Relaxed surfaces of AgTe2Bi5 (P-3m1)

Miller indices refer to the conventional cell with roughly a = 4.5 Å, c = 30.5 Å. A slab's termination, or an adsorbate's site, needn't be the most stable one. Unless it was free, the lattice is the bulk crystal's, which may come from another functional.

A (0001) slab (2 Ag, 10 Bi and 4 Te atoms), relaxed in r2SCAN+rVV10 with the first 10 atoms held:
16
Lattice="4.4732 0 0 -2.2366 3.8739 0 0 0 42.6386" pbc="T T F"
Ag 0 2.583 12.334
Ag 2.237 1.291 13.801
Te 0 2.583 15.164
Bi 2.237 1.291 17.223
Te 0 0 18.905
Bi 0 2.583 21.455
Bi 2.237 1.291 23.088
Bi 0 0 25.57
Bi 0 2.583 27.201
Bi 2.237 1.291 29.663
Te 0 0 7.244
Bi 0 2.583 8.896
Te 2.237 1.291 10.977
Bi 0 0 31.288
Bi 0 2.583 33.799
Bi 2.237 1.291 35.43
